Relaxed structures from a DFT study of Mn at the (10-11)[1-210] symmetric tilt grain boundary in hcp Ru

They can include metastable forms and reference structures, such as a clean host or a free molecule. Learned potentials proposed many of the starting structures, and made any amorphous part.

A periodic cell (MnRu139, net moment 2.1 μB), relaxed in r2SCAN with the first 20 atoms held:
140
Lattice="6.7603 -4.8633 0 6.7603 4.8633 0 0 0 28.8611" pbc="T T T"
Ru 6.084 -2.667 0
Ru 8.788 -2.667 0
Ru 2.028 -0.428 0
Ru 4.732 -0.428 0
Ru 7.436 -0.428 0
Ru 10.14 -0.428 0
Ru 12.844 -0.428 0
Ru 4.732 2.196 0
Ru 7.436 2.196 0
Ru 10.14 2.196 0
Ru 7.436 -4.095 1.885
Ru 3.38 0.768 1.885
Ru 6.084 0.768 1.885
Ru 8.788 0.768 1.885
Ru 11.492 0.768 1.885
Ru 7.436 -4.095 26.977
Ru 3.38 0.768 26.977
Ru 6.084 0.768 26.977
Ru 8.788 0.768 26.977
Ru 11.492 0.768 26.977
Ru 4.73 -1.518 2.279
Ru 7.434 -1.517 2.279
Ru 10.139 -1.518 2.279
Ru 6.082 3.345 2.278
Ru 8.787 3.345 2.278
Ru 6.083 -3.008 3.976
Ru 8.788 -3.008 3.976
Ru 4.731 1.855 3.977
Ru 7.435 1.855 3.978
Ru 10.14 1.855 3.977
Ru 0.675 -0.391 4.299
Ru 3.378 -0.392 4.298
Ru 6.083 -0.392 4.298
Ru 8.787 -0.392 4.298
Ru 11.491 -0.392 4.298
Ru 4.731 -1.879 6.02
Ru 7.435 -1.88 6.02
Ru 10.139 -1.879 6.021
Ru 6.083 2.984 6.019
Ru 8.787 2.984 6.019
Ru 6.081 -4.122 6.365
Ru 2.026 0.741 6.365
Ru 4.73 0.742 6.367
Ru 7.434 0.741 6.367
Ru 10.138 0.741 6.367
Ru 3.378 -0.753 8.073
Ru 6.082 -0.753 8.07
Ru 8.787 -0.754 8.07
Ru 11.491 -0.753 8.073
Ru 7.435 4.112 8.069
Ru 4.729 -2.995 8.417
Ru 7.433 -2.997 8.42
Ru 3.378 1.868 8.417
Ru 6.082 1.867 8.415
Ru 8.785 1.867 8.415
Ru 2.023 0.381 10.139
Ru 4.73 0.378 10.136
Ru 7.433 0.379 10.136
Ru 10.137 0.378 10.136
Ru 12.844 0.381 10.139
Ru 3.372 -1.866 10.465
Ru 6.081 -1.867 10.46
Ru 8.785 -1.867 10.46
Ru 4.734 2.998 10.465
Ru 7.433 2.993 10.462
Ru 4.734 -3.361 12.156
Ru 7.434 -3.353 12.18
Ru 3.374 1.502 12.156
Ru 6.082 1.504 12.159
Ru 8.786 1.504 12.159
Ru 2.032 -0.782 12.539
Ru 4.726 -0.775 12.542
Ru 10.138 -0.775 12.542
Ru 6.072 4.082 12.539
Ru 7.432 -0.787 12.557
Ru 3.371 -2.202 14.431
Ru 6.103 -2.21 14.431
Ru 8.762 -2.21 14.43
Mn 0.672 0.4 14.43
Ru 3.369 0.415 14.43
Ru 6.072 0.414 14.431
Ru 8.793 0.414 14.43
Ru 11.496 0.415 14.431
Ru 7.433 2.64 14.43
Ru 4.734 2.662 14.431
Ru 2.032 -0.782 16.322
Ru 4.726 -0.776 16.319
Ru 7.432 -0.787 16.304
Ru 10.137 -0.776 16.319
Ru 6.071 4.081 16.322
Ru 4.733 -3.36 16.705
Ru 7.433 -3.352 16.68
Ru 3.373 1.503 16.705
Ru 6.082 1.505 16.702
Ru 8.785 1.505 16.702
Ru 3.371 -1.865 18.396
Ru 6.081 -1.867 18.402
Ru 8.785 -1.867 18.402
Ru 4.734 2.998 18.396
Ru 7.433 2.993 18.399
Ru 2.022 0.38 18.722
Ru 4.729 0.377 18.725
Ru 7.433 0.378 18.725
Ru 10.136 0.377 18.725
Ru 12.843 0.38 18.722
Ru 4.729 -2.996 20.444
Ru 7.433 -2.998 20.441
Ru 3.377 1.867 20.444
Ru 6.081 1.866 20.446
Ru 8.785 1.866 20.446
Ru 3.378 -0.754 20.788
Ru 6.081 -0.754 20.791
Ru 8.786 -0.754 20.791
Ru 11.49 -0.753 20.788
Ru 7.434 4.111 20.792
Ru 6.082 -4.122 22.497
Ru 2.026 0.742 22.496
Ru 4.73 0.742 22.494
Ru 7.434 0.741 22.495
Ru 10.138 0.742 22.494
Ru 4.731 -1.878 22.841
Ru 7.435 -1.879 22.842
Ru 10.139 -1.878 22.841
Ru 6.083 2.985 22.843
Ru 8.787 2.985 22.843
Ru 0.675 -0.39 24.563
Ru 3.379 -0.391 24.564
Ru 6.083 -0.391 24.564
Ru 8.787 -0.391 24.564
Ru 11.491 -0.391 24.564
Ru 6.083 -3.009 24.885
Ru 8.787 -3.009 24.885
Ru 4.731 1.854 24.884
Ru 7.435 1.855 24.884
Ru 10.139 1.854 24.884
Ru 4.731 -1.519 26.583
Ru 7.435 -1.518 26.582
Ru 10.139 -1.519 26.583
Ru 6.082 3.344 26.584
Ru 8.787 3.344 26.584

A periodic cell (MnRu139, net moment 2.1 μB), relaxed in r2SCAN with the first 20 atoms held:
140
Lattice="6.7603 -4.8633 0 6.7603 4.8633 0 0 0 28.8611" pbc="T T T"
Ru 6.084 -2.667 0
Ru 8.788 -2.667 0
Ru 2.028 -0.428 0
Ru 4.732 -0.428 0
Ru 7.436 -0.428 0
Ru 10.14 -0.428 0
Ru 12.844 -0.428 0
Ru 4.732 2.196 0
Ru 7.436 2.196 0
Ru 10.14 2.196 0
Ru 7.436 -4.095 1.885
Ru 3.38 0.768 1.885
Ru 6.084 0.768 1.885
Ru 8.788 0.768 1.885
Ru 11.492 0.768 1.885
Ru 7.436 -4.095 26.977
Ru 3.38 0.768 26.977
Ru 6.084 0.768 26.977
Ru 8.788 0.768 26.977
Ru 11.492 0.768 26.977
Ru 4.73 -1.518 2.278
Ru 7.434 -1.519 2.278
Ru 10.138 -1.518 2.278
Ru 6.083 3.345 2.278
Ru 8.786 3.345 2.278
Ru 6.083 -3.009 3.974
Ru 8.787 -3.009 3.974
Ru 4.732 1.855 3.976
Ru 7.435 1.854 3.977
Ru 10.139 1.855 3.976
Ru 0.675 -0.393 4.296
Ru 3.379 -0.391 4.297
Ru 6.083 -0.392 4.298
Ru 8.787 -0.392 4.298
Ru 11.491 -0.391 4.297
Ru 4.73 -1.88 6.017
Ru 7.435 -1.883 6.022
Ru 10.14 -1.88 6.017
Ru 6.082 2.984 6.015
Ru 8.788 2.984 6.015
Ru 6.081 -4.121 6.362
Ru 2.026 0.742 6.362
Ru 4.728 0.74 6.364
Ru 7.434 0.737 6.366
Ru 10.139 0.74 6.363
Ru 6.083 -0.753 8.064
Ru 8.786 -0.753 8.063
Ru 3.374 -0.749 8.076
Ru 11.495 -0.749 8.076
Ru 7.434 4.104 8.069
Ru 4.728 -2.995 8.413
Ru 7.433 -2.999 8.418
Ru 3.378 1.868 8.413
Ru 6.081 1.865 8.414
Ru 8.785 1.865 8.414
Ru 2.025 0.37 10.124
Ru 4.726 0.379 10.132
Ru 7.433 0.367 10.136
Ru 10.141 0.379 10.133
Ru 12.842 0.37 10.124
Ru 8.781 -1.863 10.45
Ru 3.377 -1.875 10.46
Ru 6.085 -1.863 10.45
Ru 4.729 2.988 10.46
Ru 7.433 2.997 10.455
Ru 4.732 -3.357 12.159
Mn 7.434 -3.338 12.171
Ru 3.375 1.506 12.159
Ru 6.078 1.499 12.152
Ru 8.789 1.499 12.153
Ru 2.023 -0.8 12.549
Ru 4.733 -0.785 12.544
Ru 7.432 -0.756 12.533
Ru 10.131 -0.785 12.544
Ru 6.081 4.063 12.549
Ru 3.381 -2.212 14.434
Ru 0.672 0.418 14.415
Ru 3.373 0.411 14.425
Ru 6.081 0.412 14.432
Ru 8.784 0.412 14.432
Ru 11.491 0.411 14.425
Ru 4.724 2.651 14.433
Ru 7.432 2.66 14.408
Ru 6.073 -2.205 14.454
Ru 8.792 -2.205 14.454
Ru 2.02 -0.772 16.317
Ru 4.727 -0.781 16.314
Ru 7.432 -0.777 16.318
Ru 10.137 -0.78 16.314
Ru 6.083 4.092 16.317
Ru 4.729 -3.36 16.703
Ru 7.433 -3.353 16.703
Ru 3.377 1.504 16.703
Ru 6.082 1.512 16.709
Ru 8.785 1.512 16.709
Ru 3.377 -1.865 18.403
Ru 6.08 -1.866 18.406
Ru 8.786 -1.867 18.405
Ru 4.729 2.998 18.403
Ru 7.433 2.998 18.406
Ru 2.024 0.379 18.729
Ru 4.73 0.381 18.725
Ru 7.433 0.379 18.727
Ru 10.136 0.381 18.725
Ru 12.842 0.379 18.729
Ru 4.729 -2.996 20.447
Ru 7.433 -2.995 20.447
Ru 3.377 1.867 20.447
Ru 6.081 1.868 20.448
Ru 8.785 1.868 20.448
Ru 3.378 -0.753 20.793
Ru 6.081 -0.752 20.795
Ru 8.787 -0.752 20.794
Ru 11.49 -0.753 20.793
Ru 7.434 4.11 20.793
Ru 6.082 -4.12 22.498
Ru 2.026 0.743 22.498
Ru 4.73 0.742 22.497
Ru 7.434 0.743 22.497
Ru 10.138 0.742 22.498
Ru 4.731 -1.878 22.844
Ru 7.435 -1.878 22.844
Ru 10.139 -1.878 22.844
Ru 6.083 2.986 22.844
Ru 8.787 2.986 22.844
Ru 0.675 -0.39 24.565
Ru 3.379 -0.391 24.565
Ru 6.083 -0.39 24.565
Ru 8.787 -0.39 24.565
Ru 11.491 -0.391 24.565
Ru 6.083 -3.008 24.886
Ru 8.787 -3.008 24.886
Ru 4.731 1.855 24.886
Ru 7.435 1.856 24.886
Ru 10.139 1.855 24.886
Ru 4.73 -1.519 26.584
Ru 7.435 -1.519 26.584
Ru 10.139 -1.519 26.584
Ru 6.082 3.345 26.584
Ru 8.787 3.345 26.584

A periodic cell (MnRu139, net moment 1.9 μB), relaxed in r2SCAN with the first 20 atoms held:
140
Lattice="6.7603 -4.8633 0 6.7603 4.8633 0 0 0 28.8611" pbc="T T T"
Ru 6.084 -2.667 0
Ru 8.788 -2.667 0
Ru 2.028 -0.428 0
Ru 4.732 -0.428 0
Ru 7.436 -0.428 0
Ru 10.14 -0.428 0
Ru 12.844 -0.428 0
Ru 4.732 2.196 0
Ru 7.436 2.196 0
Ru 10.14 2.196 0
Ru 7.436 -4.095 1.885
Ru 3.38 0.768 1.885
Ru 6.084 0.768 1.885
Ru 8.788 0.768 1.885
Ru 11.492 0.768 1.885
Ru 7.436 -4.095 26.977
Ru 3.38 0.768 26.977
Ru 6.084 0.768 26.977
Ru 8.788 0.768 26.977
Ru 11.492 0.768 26.977
Ru 4.73 -1.518 2.278
Ru 7.435 -1.517 2.279
Ru 10.139 -1.518 2.278
Ru 6.082 3.346 2.278
Ru 8.786 3.346 2.278
Ru 6.083 -3.007 3.975
Ru 8.788 -3.007 3.975
Ru 4.732 1.856 3.977
Ru 7.435 1.856 3.977
Ru 10.139 1.856 3.977
Ru 0.675 -0.389 4.298
Ru 3.379 -0.39 4.298
Ru 6.083 -0.39 4.297
Ru 8.787 -0.39 4.298
Ru 11.491 -0.389 4.298
Ru 4.731 -1.878 6.019
Ru 7.435 -1.877 6.018
Ru 10.139 -1.878 6.019
Ru 6.082 2.986 6.017
Ru 8.788 2.986 6.017
Ru 6.083 -4.119 6.363
Ru 2.025 0.744 6.363
Ru 4.728 0.743 6.365
Ru 7.434 0.741 6.367
Ru 10.139 0.743 6.365
Ru 3.378 -0.754 8.07
Ru 11.491 -0.754 8.07
Ru 6.082 -0.75 8.069
Ru 8.787 -0.75 8.069
Ru 7.435 4.111 8.069
Ru 4.732 -2.992 8.417
Ru 7.433 -2.998 8.418
Ru 3.375 1.871 8.418
Ru 6.08 1.872 8.412
Ru 8.787 1.872 8.412
Ru 2.024 0.381 10.134
Ru 4.733 0.381 10.139
Ru 7.434 0.392 10.138
Ru 10.135 0.381 10.139
Ru 12.843 0.381 10.134
Ru 3.38 -1.864 10.454
Ru 6.079 -1.864 10.46
Ru 8.788 -1.864 10.46
Ru 4.726 3 10.454
Ru 7.433 2.991 10.462
Ru 6.083 1.513 12.149
Ru 8.784 1.513 12.149
Ru 4.732 -3.354 12.154
Ru 7.434 -3.376 12.167
Ru 3.375 1.509 12.155
Ru 2.033 -0.782 12.546
Ru 4.723 -0.787 12.543
Mn 7.432 -0.814 12.524
Ru 10.142 -0.787 12.543
Ru 6.071 4.081 12.546
Ru 3.375 -2.212 14.432
Ru 0.672 0.409 14.434
Ru 3.381 0.406 14.429
Ru 6.1 0.403 14.415
Ru 8.765 0.403 14.415
Ru 11.484 0.406 14.429
Ru 7.433 2.646 14.437
Ru 4.73 2.651 14.431
Ru 6.083 -2.229 14.46
Ru 8.783 -2.229 14.46
Ru 2.025 -0.782 16.318
Ru 4.729 -0.775 16.316
Ru 7.431 -0.792 16.309
Ru 10.135 -0.775 16.316
Ru 6.078 4.082 16.318
Ru 4.731 -3.356 16.7
Ru 7.433 -3.362 16.707
Ru 3.375 1.508 16.699
Ru 6.083 1.503 16.7
Ru 8.784 1.503 16.701
Ru 3.378 -1.87 18.403
Ru 6.08 -1.869 18.407
Ru 8.786 -1.869 18.407
Ru 4.727 2.993 18.403
Ru 7.433 2.987 18.399
Ru 2.025 0.375 18.729
Ru 4.728 0.376 18.726
Ru 7.433 0.375 18.723
Ru 10.137 0.376 18.726
Ru 12.84 0.375 18.729
Ru 4.729 -2.998 20.446
Ru 7.433 -2.999 20.447
Ru 3.376 1.865 20.446
Ru 6.081 1.864 20.446
Ru 8.785 1.864 20.446
Ru 3.377 -0.756 20.792
Ru 6.082 -0.755 20.794
Ru 8.785 -0.755 20.794
Ru 11.49 -0.756 20.792
Ru 7.434 4.107 20.791
Ru 6.082 -4.123 22.497
Ru 2.025 0.74 22.497
Ru 4.73 0.74 22.497
Ru 7.434 0.74 22.497
Ru 10.138 0.74 22.497
Ru 4.731 -1.88 22.844
Ru 7.435 -1.879 22.843
Ru 10.139 -1.88 22.844
Ru 6.083 2.983 22.844
Ru 8.787 2.983 22.844
Ru 0.675 -0.392 24.564
Ru 3.379 -0.392 24.565
Ru 6.083 -0.392 24.564
Ru 8.787 -0.392 24.564
Ru 11.491 -0.392 24.565
Ru 6.083 -3.01 24.886
Ru 8.787 -3.01 24.886
Ru 4.731 1.854 24.886
Ru 7.435 1.854 24.885
Ru 10.139 1.854 24.886
Ru 4.73 -1.519 26.584
Ru 7.435 -1.519 26.584
Ru 10.139 -1.519 26.584
Ru 6.082 3.344 26.584
Ru 8.787 3.344 26.584

A periodic cell (MnRu139, net moment 2 μB), relaxed in r2SCAN with the first 20 atoms held:
140
Lattice="6.7603 -4.8633 0 6.7603 4.8633 0 0 0 28.8611" pbc="T T T"
Ru 6.084 -2.667 0
Ru 8.788 -2.667 0
Ru 2.028 -0.428 0
Ru 4.732 -0.428 0
Ru 7.436 -0.428 0
Ru 10.14 -0.428 0
Ru 12.844 -0.428 0
Ru 4.732 2.196 0
Ru 7.436 2.196 0
Ru 10.14 2.196 0
Ru 7.436 -4.095 1.885
Ru 3.38 0.768 1.885
Ru 6.084 0.768 1.885
Ru 8.788 0.768 1.885
Ru 11.492 0.768 1.885
Ru 7.436 -4.095 26.977
Ru 3.38 0.768 26.977
Ru 6.084 0.768 26.977
Ru 8.788 0.768 26.977
Ru 11.492 0.768 26.977
Ru 4.731 -1.518 2.277
Ru 7.434 -1.518 2.277
Ru 10.138 -1.518 2.277
Ru 6.083 3.345 2.277
Ru 8.787 3.345 2.277
Ru 6.083 -3.008 3.975
Ru 8.788 -3.008 3.974
Ru 4.731 1.855 3.974
Ru 7.436 1.855 3.974
Ru 10.139 1.855 3.974
Ru 0.674 -0.391 4.296
Ru 3.379 -0.392 4.295
Ru 6.083 -0.391 4.296
Ru 8.787 -0.392 4.295
Ru 11.492 -0.391 4.296
Ru 4.731 -1.88 6.015
Ru 7.435 -1.88 6.014
Ru 10.14 -1.88 6.015
Ru 6.083 2.983 6.016
Ru 8.786 2.984 6.015
Ru 6.082 -4.123 6.362
Ru 2.026 0.741 6.361
Ru 4.73 0.742 6.361
Ru 7.434 0.742 6.362
Ru 10.138 0.741 6.361
Ru 3.378 -0.752 8.064
Ru 6.083 -0.756 8.069
Ru 8.787 -0.752 8.064
Ru 11.489 -0.752 8.064
Ru 7.436 4.112 8.064
Ru 4.728 -2.994 8.41
Ru 7.435 -2.994 8.41
Ru 3.376 1.868 8.411
Ru 6.082 1.865 8.414
Ru 8.787 1.868 8.411
Ru 2.023 0.383 10.135
Ru 4.729 0.379 10.125
Ru 7.435 0.379 10.125
Ru 10.14 0.384 10.135
Ru 12.842 0.374 10.131
Ru 3.373 -1.866 10.451
Ru 6.081 -1.87 10.454
Ru 8.789 -1.867 10.451
Ru 4.728 2.994 10.452
Ru 7.434 2.994 10.452
Ru 4.729 -3.361 12.145
Ru 7.436 -3.361 12.145
Ru 3.376 1.509 12.159
Ru 6.082 1.498 12.152
Ru 8.788 1.509 12.159
Ru 2.024 -0.782 12.546
Ru 4.729 -0.763 12.524
Ru 7.432 -0.763 12.524
Ru 10.137 -0.782 12.546
Ru 6.08 4.085 12.54
Ru 3.366 -2.22 14.431
Mn 6.081 -2.208 14.431
Ru 8.797 -2.22 14.431
Ru 0.658 0.41 14.431
Ru 3.382 0.396 14.43
Ru 6.08 0.404 14.431
Ru 8.78 0.397 14.43
Ru 11.503 0.41 14.431
Ru 4.72 2.646 14.431
Ru 7.442 2.646 14.431
Ru 2.024 -0.783 16.315
Ru 4.728 -0.762 16.338
Ru 7.432 -0.763 16.338
Ru 10.136 -0.783 16.315
Ru 6.08 4.085 16.321
Ru 4.728 -3.36 16.716
Ru 7.435 -3.36 16.716
Ru 3.376 1.51 16.701
Ru 6.081 1.499 16.709
Ru 8.787 1.509 16.702
Ru 3.373 -1.866 18.41
Ru 6.081 -1.87 18.407
Ru 8.789 -1.867 18.41
Ru 4.727 2.994 18.409
Ru 7.434 2.994 18.409
Ru 2.023 0.382 18.726
Ru 4.728 0.378 18.736
Ru 7.434 0.378 18.736
Ru 10.139 0.383 18.726
Ru 12.841 0.374 18.73
Ru 6.081 1.863 20.448
Ru 4.728 -2.995 20.451
Ru 7.434 -2.995 20.451
Ru 3.376 1.867 20.45
Ru 8.786 1.867 20.45
Ru 3.378 -0.753 20.798
Ru 6.082 -0.757 20.793
Ru 8.787 -0.752 20.797
Ru 11.489 -0.752 20.798
Ru 7.435 4.111 20.798
Ru 6.082 -4.123 22.499
Ru 2.026 0.742 22.5
Ru 4.73 0.742 22.5
Ru 7.434 0.742 22.5
Ru 10.138 0.742 22.501
Ru 4.731 -1.879 22.847
Ru 7.435 -1.879 22.847
Ru 10.14 -1.879 22.846
Ru 6.083 2.985 22.846
Ru 8.786 2.985 22.846
Ru 0.674 -0.391 24.566
Ru 3.379 -0.391 24.567
Ru 6.083 -0.391 24.566
Ru 8.787 -0.391 24.567
Ru 11.492 -0.391 24.566
Ru 6.083 -3.008 24.886
Ru 8.787 -3.009 24.888
Ru 4.731 1.855 24.888
Ru 7.435 1.855 24.888
Ru 10.139 1.855 24.888
Ru 4.731 -1.519 26.585
Ru 7.435 -1.519 26.585
Ru 10.138 -1.519 26.585
Ru 6.083 3.344 26.585
Ru 8.787 3.344 26.585

A slab (MnRu139, net moment 3 μB), relaxed in r2SCAN with the first 20 atoms held:
140
Lattice="6.7603 -4.8633 0 6.7603 4.8633 0 0 0 39.89" pbc="T T F"
Ru 7.432 -4.081 17.035
Ru 3.376 0.782 17.035
Ru 6.08 0.782 17.035
Ru 8.784 0.782 17.035
Ru 11.488 0.782 17.035
Ru 6.08 -2.662 18.92
Ru 8.784 -2.662 18.92
Ru 2.024 -0.418 18.92
Ru 4.728 -0.418 18.92
Ru 7.432 -0.418 18.92
Ru 10.136 -0.418 18.92
Ru 12.84 -0.418 18.92
Ru 4.728 2.201 18.92
Ru 7.432 2.201 18.92
Ru 10.136 2.201 18.92
Ru 7.432 -4.086 20.806
Ru 3.376 0.777 20.806
Ru 6.08 0.777 20.806
Ru 8.784 0.777 20.806
Ru 11.488 0.777 20.806
Ru 2.023 -0.717 6.503
Ru 4.728 -0.717 6.503
Ru 7.432 -0.717 6.503
Ru 10.136 -0.717 6.503
Ru 6.08 4.147 6.503
Ru 4.726 -3.374 6.783
Ru 7.431 -3.374 6.783
Ru 3.374 1.489 6.783
Ru 6.079 1.489 6.783
Ru 8.783 1.489 6.783
Ru 3.374 -1.839 8.44
Ru 6.078 -1.839 8.44
Ru 8.782 -1.839 8.44
Ru 4.726 3.024 8.44
Ru 7.43 3.024 8.439
Ru 2.021 0.398 8.764
Ru 4.725 0.398 8.764
Ru 7.43 0.398 8.764
Ru 10.134 0.398 8.764
Ru 12.838 0.398 8.764
Ru 4.727 -2.984 10.515
Ru 7.431 -2.984 10.515
Ru 3.374 1.88 10.515
Ru 6.079 1.88 10.515
Ru 8.783 1.88 10.515
Ru 3.375 -0.74 10.854
Ru 6.079 -0.74 10.854
Ru 8.784 -0.74 10.854
Ru 11.488 -0.74 10.854
Ru 7.431 4.123 10.854
Ru 6.079 -4.108 12.553
Ru 2.023 0.756 12.553
Ru 4.727 0.756 12.553
Ru 7.431 0.756 12.553
Ru 10.136 0.756 12.553
Ru 4.727 -1.864 12.903
Ru 7.431 -1.864 12.903
Ru 10.135 -1.864 12.903
Ru 6.079 2.999 12.903
Ru 8.783 2.999 12.903
Ru 0.671 -0.38 14.626
Ru 3.375 -0.38 14.626
Ru 6.079 -0.38 14.626
Ru 8.784 -0.38 14.626
Ru 11.488 -0.38 14.626
Ru 6.08 -2.996 14.942
Ru 8.784 -2.996 14.942
Ru 4.728 1.867 14.942
Ru 7.432 1.867 14.941
Ru 10.136 1.867 14.942
Ru 4.727 -1.507 16.642
Ru 7.431 -1.507 16.642
Ru 10.136 -1.507 16.642
Ru 6.079 3.356 16.642
Ru 8.783 3.356 16.642
Ru 4.727 -1.509 21.198
Ru 7.432 -1.508 21.199
Ru 10.136 -1.509 21.198
Ru 6.08 3.353 21.197
Ru 8.784 3.353 21.197
Ru 6.08 -3 22.895
Ru 8.786 -3 22.895
Ru 4.729 1.862 22.897
Ru 7.433 1.863 22.898
Ru 10.137 1.862 22.897
Ru 0.672 -0.382 23.219
Ru 3.376 -0.384 23.218
Ru 6.081 -0.383 23.217
Ru 8.784 -0.383 23.217
Ru 11.488 -0.384 23.218
Ru 4.729 -1.871 24.939
Ru 7.433 -1.871 24.939
Ru 10.136 -1.871 24.939
Ru 6.08 2.992 24.938
Ru 8.785 2.992 24.938
Ru 6.08 -4.115 25.281
Ru 2.024 0.748 25.281
Ru 4.729 0.751 25.285
Ru 7.432 0.75 25.283
Ru 10.136 0.751 25.285
Ru 3.377 -0.744 26.991
Ru 6.079 -0.743 26.99
Ru 8.786 -0.743 26.99
Ru 11.488 -0.744 26.991
Ru 7.433 4.122 26.988
Ru 4.726 -2.989 27.335
Ru 7.433 -2.992 27.338
Ru 3.379 1.875 27.335
Ru 6.082 1.876 27.332
Ru 8.783 1.876 27.333
Ru 2.027 0.385 29.036
Ru 4.731 0.374 29.039
Ru 7.433 0.381 29.039
Ru 10.136 0.373 29.039
Ru 12.839 0.385 29.036
Ru 3.37 -1.861 29.388
Ru 6.083 -1.865 29.381
Ru 8.782 -1.864 29.381
Ru 4.735 3.003 29.388
Ru 7.433 3 29.388
Ru 4.737 -3.348 31.125
Ru 7.432 -3.338 31.116
Ru 3.366 1.515 31.125
Ru 6.078 1.506 31.127
Ru 8.786 1.506 31.126
Ru 2.031 -0.728 31.431
Ru 6.074 4.136 31.431
Ru 4.725 -0.724 31.453
Ru 7.433 -0.733 31.451
Ru 10.14 -0.724 31.453
Ru 6.09 -2.263 33.105
Ru 8.775 -2.264 33.106
Ru 3.354 -2.224 33.106
Ru 7.433 2.546 33.112
Ru 4.751 2.64 33.106
Ru 3.398 0.414 33.388
Ru 6.063 0.39 33.387
Ru 8.803 0.389 33.386
Ru 11.469 0.414 33.388
Mn 0.672 0.29 33.607

A slab (MnRu139, net moment 2.9 μB), relaxed in r2SCAN with the first 20 atoms held:
140
Lattice="6.7603 -4.8633 0 6.7603 4.8633 0 0 0 39.89" pbc="T T F"
Ru 7.432 -4.081 17.035
Ru 3.376 0.782 17.035
Ru 6.08 0.782 17.035
Ru 8.784 0.782 17.035
Ru 11.488 0.782 17.035
Ru 6.08 -2.662 18.92
Ru 8.784 -2.662 18.92
Ru 2.024 -0.418 18.92
Ru 4.728 -0.418 18.92
Ru 7.432 -0.418 18.92
Ru 10.136 -0.418 18.92
Ru 12.84 -0.418 18.92
Ru 4.728 2.201 18.92
Ru 7.432 2.201 18.92
Ru 10.136 2.201 18.92
Ru 7.432 -4.086 20.806
Ru 3.376 0.777 20.806
Ru 6.08 0.777 20.806
Ru 8.784 0.777 20.806
Ru 11.488 0.777 20.806
Ru 2.024 -0.717 6.503
Ru 4.728 -0.717 6.503
Ru 7.432 -0.717 6.503
Ru 10.136 -0.716 6.503
Ru 6.08 4.147 6.503
Ru 4.727 -3.374 6.783
Ru 7.431 -3.374 6.783
Ru 3.375 1.489 6.783
Ru 6.079 1.489 6.783
Ru 8.783 1.489 6.783
Ru 3.375 -1.839 8.439
Ru 6.079 -1.839 8.439
Ru 8.783 -1.839 8.439
Ru 4.727 3.024 8.439
Ru 7.431 3.024 8.439
Ru 2.022 0.398 8.764
Ru 4.726 0.398 8.764
Ru 7.43 0.398 8.764
Ru 10.134 0.398 8.764
Ru 12.838 0.398 8.764
Ru 4.727 -2.984 10.515
Ru 7.431 -2.984 10.515
Ru 3.375 1.88 10.515
Ru 6.079 1.88 10.515
Ru 8.783 1.88 10.515
Ru 3.376 -0.74 10.854
Ru 6.08 -0.74 10.854
Ru 8.784 -0.74 10.854
Ru 11.488 -0.74 10.854
Ru 7.432 4.123 10.854
Ru 6.08 -4.108 12.553
Ru 2.024 0.756 12.553
Ru 4.728 0.756 12.553
Ru 7.432 0.756 12.553
Ru 10.136 0.756 12.553
Ru 4.728 -1.864 12.903
Ru 7.432 -1.864 12.903
Ru 10.136 -1.864 12.903
Ru 6.08 2.999 12.903
Ru 8.784 2.999 12.903
Ru 0.672 -0.38 14.626
Ru 3.376 -0.38 14.626
Ru 6.08 -0.38 14.626
Ru 8.784 -0.38 14.626
Ru 11.488 -0.38 14.626
Ru 6.08 -2.996 14.942
Ru 8.784 -2.996 14.942
Ru 4.728 1.867 14.941
Ru 7.432 1.867 14.941
Ru 10.136 1.867 14.941
Ru 4.727 -1.507 16.642
Ru 7.432 -1.507 16.642
Ru 10.136 -1.507 16.642
Ru 6.079 3.356 16.642
Ru 8.783 3.356 16.642
Ru 4.728 -1.509 21.198
Ru 7.431 -1.508 21.198
Ru 10.136 -1.509 21.197
Ru 6.079 3.354 21.198
Ru 8.783 3.354 21.198
Ru 6.08 -2.998 22.898
Ru 8.785 -2.999 22.896
Ru 4.728 1.864 22.896
Ru 7.432 1.864 22.896
Ru 10.136 1.864 22.896
Ru 0.671 -0.382 23.217
Ru 3.375 -0.382 23.217
Ru 6.079 -0.382 23.218
Ru 8.784 -0.382 23.217
Ru 11.488 -0.382 23.217
Ru 4.728 -1.869 24.936
Ru 7.432 -1.869 24.937
Ru 10.137 -1.868 24.938
Ru 6.08 2.995 24.939
Ru 8.783 2.995 24.938
Ru 6.079 -4.112 25.282
Ru 2.023 0.752 25.282
Ru 4.727 0.751 25.283
Ru 7.432 0.752 25.284
Ru 10.135 0.752 25.282
Ru 3.375 -0.74 26.992
Ru 6.08 -0.743 26.995
Ru 8.785 -0.74 26.992
Ru 11.485 -0.741 26.985
Ru 7.434 4.123 26.986
Ru 4.727 -2.983 27.332
Ru 7.432 -2.983 27.332
Ru 3.373 1.876 27.334
Ru 6.08 1.875 27.334
Ru 8.785 1.877 27.334
Ru 4.728 0.382 29.032
Ru 7.431 0.381 29.032
Ru 10.14 0.393 29.05
Ru 12.84 0.378 29.032
Ru 2.018 0.392 29.05
Ru 3.374 -1.857 29.383
Ru 6.079 -1.866 29.385
Ru 8.784 -1.858 29.384
Ru 4.725 2.999 29.375
Ru 7.432 2.998 29.376
Ru 4.739 -3.355 31.106
Ru 7.419 -3.356 31.107
Ru 3.376 1.517 31.129
Ru 6.078 1.512 31.12
Ru 8.782 1.516 31.128
Ru 4.733 -0.713 31.449
Ru 7.425 -0.713 31.448
Ru 6.079 4.147 31.428
Ru 2.025 -0.725 31.454
Ru 10.134 -0.726 31.454
Ru 3.363 -2.284 33.106
Ru 8.795 -2.284 33.105
Ru 4.714 2.621 33.105
Ru 7.445 2.62 33.105
Mn 6.08 -2.174 33.284
Ru 0.623 0.383 33.396
Ru 3.389 0.386 33.39
Ru 8.77 0.386 33.39
Ru 11.536 0.383 33.396
Ru 6.079 0.46 33.385
